Relaxed structures from a DFT study of Al at the coincidence interface of Ir(111) with N-terminated TiN(111)

They can include metastable forms and reference structures, such as a clean host or a free molecule. Learned potentials proposed many of the starting structures, and made any amorphous part.

A slab (AlIr92N52Ti39), relaxed in r2SCAN with the first 42 atoms held:
184
Lattice="10.8748 0 0 -5.4374 9.4178 0 0 0 32.82" pbc="T T F"
Ti 7.55 0.943 12.436
Ti 2.505 2.425 12.401
Ti 5.468 3.04 12.425
Ti 3.389 5.272 12.439
Ti 1.255 7.512 12.445
Ti 4.16 8.182 12.442
Ti -3.866 8.955 12.449
Ti 4.538 0.226 12.466
Ti -0.409 1.743 12.467
Ti 8.428 3.881 12.514
Ti 0.479 4.67 12.451
Ti 6.262 5.952 12.511
Ti -1.74 6.808 12.533
N 2.851 0.74 13.329
N 0.884 2.955 13.33
N 3.794 3.553 13.324
N 10.812 0.065 13.394
N 5.825 1.366 13.387
N 6.695 4.219 13.409
N -1.159 5.136 13.415
N 1.765 5.807 13.392
N 4.616 6.474 13.442
N -3.465 7.292 13.416
N -0.461 7.974 13.44
N 8.801 2.199 13.454
N 2.506 8.688 13.609
Ir -0.15 0.739 15.307
Ir 2.589 0.84 15.314
Ir 7.947 0.832 15.347
Ir 5.299 0.951 15.302
Ir -1.645 3.09 15.284
Ir 1.109 3.146 15.314
Ir 3.842 3.274 15.309
Ir 6.533 3.368 15.304
Ir -0.319 5.431 15.304
Ir 2.393 5.567 15.305
Ir 5.172 5.687 15.282
Ir -4.112 7.881 15.308
Ir -1.414 7.909 15.284
Ir 1.184 7.924 15.351
Ir 3.858 7.929 15.352
Ir -2.922 5.562 15.462
N 2.925 0.716 6.504
N 5.857 1.442 6.509
N 8.78 2.174 6.516
N 0.831 2.898 6.504
N 3.768 3.619 6.501
N 6.696 4.344 6.517
N -1.258 5.071 6.52
N 1.671 5.795 6.51
N 4.605 6.517 6.514
N -3.348 7.238 6.519
N -0.422 7.961 6.517
N 2.509 8.69 6.511
N 5.434 9.414 6.511
Ti 1.253 1.207 7.239
Ti 4.18 1.926 7.235
Ti 2.092 4.101 7.236
Ti 5.021 4.828 7.25
Ti 2.931 7 7.25
Ti 9.198 0.482 7.252
Ti 7.104 2.653 7.256
Ti -0.841 3.379 7.256
Ti -2.929 5.551 7.268
Ti 0.001 6.269 7.261
Ti 5.859 7.729 7.259
Ti -2.091 8.445 7.256
Ti 0.834 9.167 7.251
N 4.594 0.233 8.787
N 7.529 0.962 8.792
N -0.42 1.693 8.787
N 2.508 2.411 8.777
N 5.444 3.137 8.788
N 8.366 3.869 8.808
N 0.41 4.591 8.793
N 3.35 5.306 8.783
N 6.28 6.029 8.807
N -1.681 6.755 8.811
N 1.252 7.483 8.793
N 4.181 8.206 8.792
N -3.767 8.923 8.794
Ti 10.839 0.026 9.908
Ti 2.919 0.706 9.874
Ti 5.849 1.399 9.902
Ti 8.75 2.166 9.927
Ti 0.819 2.911 9.877
Ti 3.782 3.62 9.865
Ti 6.695 4.334 9.918
Ti -1.253 5.077 9.928
Ti 1.712 5.805 9.904
Ti 4.616 6.543 9.922
Ti -3.356 7.245 9.927
Ti -0.402 7.939 9.931
Ti 2.511 8.685 9.913
N 9.194 0.479 11.138
N 1.239 1.211 11.084
N 4.182 1.914 11.078
N 7.115 2.634 11.123
N -0.84 3.384 11.118
N 2.101 4.108 11.08
N 5.027 4.822 11.108
N 0.012 6.288 11.13
N 2.932 7.006 11.136
N 5.836 7.729 11.127
N -2.101 8.445 11.12
N 0.84 9.165 11.138
N -2.929 5.55 11.16
Ir 1.196 0.066 17.499
Ir 3.901 0.08 17.522
Ir 6.589 0.08 17.526
Ir 9.327 0.062 17.526
Ir -0.2 2.393 17.51
Ir 2.518 2.421 17.493
Ir 7.916 2.408 17.502
Ir 5.211 2.457 17.499
Ir -1.571 4.734 17.547
Ir 1.138 4.747 17.504
Ir 3.849 4.79 17.508
Ir 6.55 4.808 17.536
Ir -0.173 7.116 17.512
Ir 2.507 7.117 17.532
Ir -2.876 7.151 17.542
Ir 5.238 7.162 17.5
Ir 1.153 1.639 19.717
Ir 3.872 1.642 19.748
Ir 6.594 1.648 19.707
Ir 9.309 1.633 19.719
Ir -0.211 3.986 19.725
Ir 2.511 3.985 19.734
Ir 5.234 3.995 19.742
Ir 7.947 3.989 19.729
Ir -1.567 6.337 19.738
Ir 1.157 6.34 19.734
Ir 6.591 6.348 19.731
Ir 3.871 6.351 19.733
Ir -2.918 8.695 19.743
Ir -0.193 8.711 19.747
Ir 2.515 8.701 19.721
Ir 5.24 8.701 19.713
Ir -0.212 0.852 21.946
Ir 1.162 3.205 21.949
Ir 6.583 3.212 21.946
Ir -4.267 7.926 21.948
Ir 2.511 0.858 21.977
Ir 5.236 0.85 21.983
Ir 7.953 0.853 21.952
Ir -1.57 3.205 21.953
Ir 3.875 3.19 21.972
Ir -0.198 5.548 21.96
Ir -2.919 5.563 21.959
Ir 2.514 5.567 21.966
Ir 5.238 5.563 21.968
Ir -1.56 7.91 21.98
Ir 1.155 7.924 21.968
Ir 3.877 7.91 21.952
Ir 1.114 0.064 24.148
Ir -1.58 4.757 24.145
Ir 1.174 4.775 24.144
Ir -2.921 7.137 24.143
Ir -0.186 7.135 24.146
Al 3.879 0.054 24.156
Ir 6.607 0.08 24.165
Ir 9.31 0.071 24.17
Ir -0.239 2.405 24.175
Ir 2.529 2.429 24.153
Ir 7.952 2.421 24.164
Ir 5.245 2.48 24.203
Ir 3.882 4.781 24.199
Ir 6.539 4.77 24.196
Ir 2.549 7.105 24.189
Ir 5.207 7.092 24.187
Ir 3.855 1.581 26.25
Ir 1.183 1.599 26.288
Ir 6.623 1.665 26.28
Ir 2.388 3.917 26.283
Ir -0.229 4.017 26.291
Ir 7.93 3.952 26.283
Ir -1.552 6.346 26.318
Ir 1.111 6.335 26.3
Ir 6.704 6.404 26.285
Ir -2.892 8.711 26.283
Ir -0.187 8.724 26.299
Ir 2.552 8.7 26.282
Ir 5.193 8.696 26.286
